Relaxed point defects in W3Mo (Fm-3m)

Each is one defect in a periodic cell, named by the atoms that it adds and removes. Nearby atoms may have rearranged, and its site needn't be the most stable one. Unless it was free, the lattice is the bulk crystal's, which may come from another functional.

Ta in place of one W atom (Mo16TaW47), relaxed in r2SCAN:
64
Lattice="-6.3288 6.3288 -6.3288 6.3288 6.3288 -6.3288 6.3288 -6.3288 -6.3288" pbc="T T T"
W 6.333 3.165 -15.821
W 3.167 6.331 -15.821
Mo 6.326 6.324 -15.813
W 4.753 1.585 -14.241
W 7.915 1.584 -14.238
W 4.752 4.75 -14.239
W 1.587 4.751 -14.241
W 1.586 7.913 -14.238
W 6.334 0.002 -12.656
Mo 9.494 0.002 -12.656
W 3.18 3.179 -12.668
Mo 6.336 3.167 -12.656
W 0.004 6.333 -12.656
Mo 3.168 6.334 -12.656
Mo 0.004 9.492 -12.656
W 4.753 -1.583 -11.073
W 7.915 -1.58 -11.074
W -1.581 1.584 -11.074
Ta 1.586 1.584 -11.074
W 4.753 1.584 -11.074
W 7.915 1.584 -11.074
W -1.581 4.751 -11.073
W 1.586 4.751 -11.074
W 4.753 4.751 -11.075
W -1.578 7.913 -11.074
W 1.586 7.913 -11.074
W -1.581 11.075 -11.075
W 6.333 -3.162 -9.493
W 3.18 -0.01 -9.48
Mo 6.336 0.002 -9.492
Mo -3.164 3.167 -9.492
W -0.008 3.179 -9.48
Mo 3.176 3.174 -9.485
W 6.334 3.167 -9.492
W -3.161 6.331 -9.493
Mo 0.004 6.334 -9.492
W 3.168 6.333 -9.492
Mo -3.16 9.496 -9.495
W 1.587 -1.583 -7.907
W 4.752 -1.581 -7.909
W -1.581 1.585 -7.907
W 1.586 1.584 -7.907
W 4.753 1.584 -7.907
W -4.743 4.746 -7.912
W -1.579 4.75 -7.909
W 4.75 4.748 -7.91
W 1.586 4.751 -7.907
W -4.743 7.913 -7.912
W 3.167 -3.162 -6.327
Mo 6.326 -3.155 -6.335
W 0.004 0.002 -6.326
Mo 3.168 0.002 -6.324
W -3.161 3.165 -6.327
Mo 0.004 3.167 -6.324
W 3.168 3.167 -6.326
Mo -3.153 6.324 -6.335
W 6.321 6.319 -6.339
W 1.586 -1.58 -4.745
W -1.578 1.584 -4.745
W 1.586 1.584 -4.745
W -4.743 4.746 -4.745
Mo 0.004 0.002 -3.166
Mo -3.16 3.163 -3.163
W -1.581 1.584 -1.583

Ta in place of one Mo atom (Mo15TaW48), relaxed in r2SCAN:
64
Lattice="-6.3288 6.3288 -6.3288 6.3288 6.3288 -6.3288 6.3288 -6.3288 -6.3288" pbc="T T T"
W 4.751 4.749 -17.401
Mo 3.169 3.167 -15.821
W 6.333 3.166 -15.821
W 3.168 6.331 -15.821
W 1.586 1.584 -14.24
W 4.751 1.584 -14.24
W 7.915 1.586 -14.238
W 1.586 4.749 -14.24
W 4.751 4.749 -14.24
W 1.588 7.913 -14.238
W 0.004 0.002 -12.656
W 6.333 0.002 -12.656
Mo 9.497 0.005 -12.653
W 3.168 3.167 -12.658
Mo 6.336 3.167 -12.66
W 0.004 6.331 -12.656
Mo 3.169 6.334 -12.66
Mo 0.007 9.495 -12.653
W 1.586 -1.582 -11.074
W 4.751 -1.582 -11.074
W 7.915 -1.58 -11.072
W -1.58 1.584 -11.074
W 1.576 1.574 -11.084
W 4.761 1.574 -11.084
W 7.917 1.584 -11.074
W -1.58 4.749 -11.074
W 1.576 4.759 -11.084
W 4.762 4.76 -11.084
W -1.578 7.913 -11.072
W 1.586 7.915 -11.074
Mo 3.169 -3.162 -9.492
W 6.333 -3.162 -9.492
Mo 0 -0.001 -9.492
W 3.168 0 -9.492
Mo 6.336 -0.002 -9.492
Mo -3.16 3.167 -9.492
W 0.002 3.167 -9.492
Ta 3.168 3.167 -9.492
W 6.335 3.167 -9.492
W -3.161 6.331 -9.492
Mo 0 6.334 -9.492
W 3.168 6.333 -9.492
W 4.751 -4.742 -7.909
W 1.586 -1.582 -7.91
W 4.751 -1.582 -7.909
W -1.58 1.584 -7.91
W 1.576 1.574 -7.899
W 4.761 1.574 -7.899
W -4.741 4.749 -7.909
W -1.58 4.749 -7.91
W 1.576 4.759 -7.899
W 4.762 4.76 -7.899
W 3.168 -3.162 -6.327
Mo 6.329 -3.162 -6.331
W 0.004 0.002 -6.327
Mo 3.169 -0.001 -6.324
W -3.161 3.166 -6.327
Mo 0 3.167 -6.324
W 3.168 3.167 -6.326
Mo -3.16 6.328 -6.331
W 1.588 -1.58 -4.746
W -1.578 1.586 -4.746
W 1.586 1.584 -4.744
Mo 0.007 0.006 -3.163
